Relaxed structures from a DFT study of the etch step (*Ge)(*GeF)(*Si)SiF + HF(g) → (*GeF)(*Si)SiF2 + *GeH (HF breaking the Si-Ge back bond) on Si0.5Ge0.5(100)-(2×1), with one F on each dimer atom

They can include metastable forms, forms that only their symmetry keeps from distorting, and reference structures, such as a clean host or a free molecule. Many lattices were held, and may come from another functional. Learned potentials proposed many of the starting structures, and made any amorphous part.

A slab (9 F, 28 Ge, 17 H and 28 Si atoms), relaxed in r2SCAN+rVV10 with the first 32 atoms held:
82
Lattice="11.0667 0 0 0 11.0667 0 0 0 25" pbc="T T F"
H 3.598 0.842 6.015
H 9.121 0.841 6.005
H 4.704 1.916 6.021
H 10.257 1.954 6.036
H 0.807 3.582 6.037
H 6.372 3.599 6.016
H 1.93 4.685 6.029
H 7.483 4.721 6.046
H 9.133 6.326 6.044
H 3.584 6.371 6
H 4.724 7.489 6.036
H 10.237 7.505 6.044
H 0.831 9.102 6.049
H 6.342 9.119 6.042
H 1.928 10.234 6.016
H 7.467 10.225 6.018
Ge 2.767 0 6.959
Ge 8.3 0 6.959
Si 0 2.767 6.959
Ge 5.533 2.767 6.959
Ge 2.767 5.533 6.959
Si 8.3 5.533 6.959
Si 0 8.3 6.959
Si 5.533 8.3 6.959
Si 1.383 1.383 8.343
Ge 6.917 1.383 8.343
Si 4.15 4.15 8.343
Ge 9.683 4.15 8.343
Si 1.383 6.917 8.343
Si 6.917 6.917 8.343
Ge 4.15 9.683 8.343
Ge 9.683 9.683 8.343
Si 2.724 2.807 9.673
Si 0.048 5.519 9.707
Ge 5.535 5.53 9.732
Ge 2.748 8.283 9.744
Si 8.261 8.297 9.689
Si 5.545 11.051 9.719
Ge 0.003 0.041 9.77
Ge 8.329 2.744 9.786
Ge 4.116 1.391 11.002
Ge 9.665 6.905 11.014
Si 1.367 4.131 11.122
Si 6.941 4.162 11.078
Si 1.397 9.697 11.084
Si 9.711 1.402 11.222
Ge 4.15 6.92 11.217
Ge 6.906 9.664 11.16
Ge 5.543 2.775 12.398
Si 8.276 5.54 12.394
Ge 11.065 8.315 12.421
Si 2.77 11.056 12.387
Si 0.029 2.773 12.556
Ge 2.717 5.494 12.609
Si 5.532 8.304 12.624
Ge 8.337 11.06 12.622
Si 1.41 1.297 13.816
Si 4.107 9.757 13.848
Ge 4.218 4.122 13.95
Ge 9.66 4.223 13.877
Si 6.948 6.849 13.851
Si 9.764 9.646 13.932
Ge 6.838 1.398 13.961
Ge 1.302 6.937 13.992
Si 5.002 0.427 15.138
Ge 3.27 2.175 15.05
Ge 7.757 3.33 15.131
Si 6.037 5.102 15.143
Ge 8.794 7.778 15.08
Ge 2.258 8.884 15.105
Si 0.49 10.613 15.096
Si 10.521 6.03 15.186
F 2.51 5.179 16.204
F 5.343 0.024 16.641
H 2.54 4.335 16.63
F 5.688 5.515 16.643
F 0.151 11.059 16.592
F 2.758 2.686 16.692
F 10.769 5.62 16.704
F 8.278 8.221 16.693
F 8.215 2.944 16.775
F 2.728 8.578 16.76

A slab (9 F, 28 Ge, 17 H and 28 Si atoms), relaxed in r2SCAN+rVV10 with the first 32 atoms held:
82
Lattice="11.0667 0 0 0 11.0667 0 0 0 25" pbc="T T F"
H 3.598 0.842 6.015
H 9.121 0.841 6.005
H 4.704 1.916 6.021
H 10.257 1.954 6.036
H 0.807 3.582 6.037
H 6.372 3.599 6.016
H 1.93 4.685 6.029
H 7.483 4.721 6.046
H 9.133 6.326 6.044
H 3.584 6.371 6
H 4.724 7.489 6.036
H 10.237 7.505 6.044
H 0.831 9.102 6.049
H 6.342 9.119 6.042
H 1.928 10.234 6.016
H 7.467 10.225 6.018
Ge 2.767 0 6.959
Ge 8.3 0 6.959
Si 0 2.767 6.959
Ge 5.533 2.767 6.959
Ge 2.767 5.533 6.959
Si 8.3 5.533 6.959
Si 0 8.3 6.959
Si 5.533 8.3 6.959
Si 1.383 1.383 8.343
Ge 6.917 1.383 8.343
Si 4.15 4.15 8.343
Ge 9.683 4.15 8.343
Si 1.383 6.917 8.343
Si 6.917 6.917 8.343
Ge 4.15 9.683 8.343
Ge 9.683 9.683 8.343
Si 2.726 2.808 9.669
Si 0.049 5.518 9.708
Ge 5.541 5.524 9.731
Ge 2.75 8.281 9.745
Si 8.262 8.298 9.687
Si 5.546 11.051 9.721
Ge -0.001 0.042 9.767
Ge 8.325 2.747 9.793
Ge 4.117 1.397 11
Ge 9.661 6.9 11.01
Si 1.366 4.123 11.121
Si 6.938 4.163 11.096
Si 1.397 9.701 11.077
Si 9.71 1.4 11.224
Ge 4.164 6.92 11.212
Ge 6.908 9.66 11.16
Ge 5.536 2.771 12.417
Si 8.273 5.551 12.407
Ge 11.055 8.325 12.41
Si 2.766 11.065 12.376
Si 0.032 2.766 12.558
Ge 2.733 5.484 12.594
Si 5.543 8.3 12.627
Ge 8.337 11.056 12.626
Si 1.421 1.302 13.82
Si 4.119 9.77 13.817
Ge 9.663 4.22 13.871
Si 6.95 6.855 13.881
Si 9.763 9.64 13.943
Ge 6.838 1.387 13.973
Ge 4.209 4.114 13.977
Ge 1.301 6.933 13.953
Ge 2.259 8.894 15.032
Si 4.99 0.427 15.141
Ge 3.256 2.175 15.108
Ge 7.761 3.327 15.126
Ge 8.799 7.778 15.113
Si 0.49 10.619 15.097
Si 6.043 5.094 15.152
Si 10.533 6.028 15.168
F 5.284 8.168 16.032
H 4.481 8.252 16.529
F 5.31 0.01 16.646
F 0.167 11.036 16.602
F 2.747 2.549 16.741
F 5.696 5.433 16.67
F 10.89 5.621 16.667
F 2.86 8.517 16.684
F 8.232 2.951 16.768
F 8.375 8.204 16.753

A slab (9 F, 28 Ge, 17 H and 28 Si atoms), relaxed in r2SCAN+rVV10 with the first 32 atoms held:
82
Lattice="11.0667 0 0 0 11.0667 0 0 0 25" pbc="T T F"
H 3.598 0.842 6.015
H 9.121 0.841 6.006
H 4.704 1.916 6.021
H 10.257 1.954 6.036
H 0.807 3.582 6.037
H 6.372 3.599 6.017
H 1.93 4.685 6.029
H 7.483 4.721 6.046
H 9.133 6.326 6.044
H 3.584 6.371 6
H 4.724 7.488 6.036
H 10.237 7.505 6.044
H 0.831 9.102 6.049
H 6.342 9.119 6.042
H 1.928 10.234 6.017
H 7.467 10.225 6.018
Ge 2.767 0 6.959
Ge 8.3 0 6.959
Si 0 2.767 6.959
Ge 5.533 2.767 6.959
Ge 2.767 5.533 6.959
Si 8.3 5.533 6.959
Si 0 8.3 6.959
Si 5.533 8.3 6.959
Si 1.383 1.383 8.343
Ge 6.917 1.383 8.343
Si 4.15 4.15 8.343
Ge 9.683 4.15 8.343
Si 1.383 6.917 8.343
Si 6.917 6.917 8.343
Ge 4.15 9.683 8.343
Ge 9.683 9.683 8.343
Si 2.728 2.801 9.664
Si 0.023 5.527 9.697
Ge 5.541 5.532 9.734
Ge 2.763 8.281 9.745
Si 8.26 8.291 9.697
Si 5.553 11.03 9.727
Ge 0.001 0.046 9.769
Ge 8.325 2.757 9.793
Ge 4.123 1.379 10.992
Ge 9.644 6.895 11.036
Si 1.332 4.119 11.072
Si 6.948 4.183 11.101
Si 1.412 9.704 11.068
Si 9.708 1.412 11.22
Ge 4.169 6.917 11.228
Ge 6.904 9.628 11.194
Ge 5.542 2.776 12.382
Ge 0.001 8.335 12.387
Si 2.784 11.052 12.388
Ge 2.657 5.493 12.522
Si 8.275 5.535 12.466
Ge 8.329 0.009 12.614
Si 0.046 2.772 12.551
Si 5.55 8.254 12.709
Si 1.445 1.311 13.815
Ge 4.081 4.055 13.822
Ge 9.708 4.217 13.903
Ge 1.313 6.961 13.938
Si 9.818 9.708 13.89
Si 4.125 9.766 13.86
Ge 6.823 1.412 13.952
Si 7.024 6.849 14.003
H 4.987 5.051 14.557
Ge 3.255 2.182 15.123
Ge 8.901 7.886 15.084
Ge 2.264 8.894 15.083
Si 0.516 10.644 15.088
Si 5.003 0.445 15.154
Ge 7.896 3.2 15.199
Si 10.571 6.069 15.185
Si 6.816 5.295 15.839
F 5.367 0.03 16.648
F 0.158 11.065 16.583
F 8.555 2.522 16.674
F 2.743 2.607 16.736
F 5.515 5.261 16.745
F 10.96 5.664 16.673
F 2.727 8.505 16.725
F 8.403 8.468 16.659
F 7.962 5.756 16.858
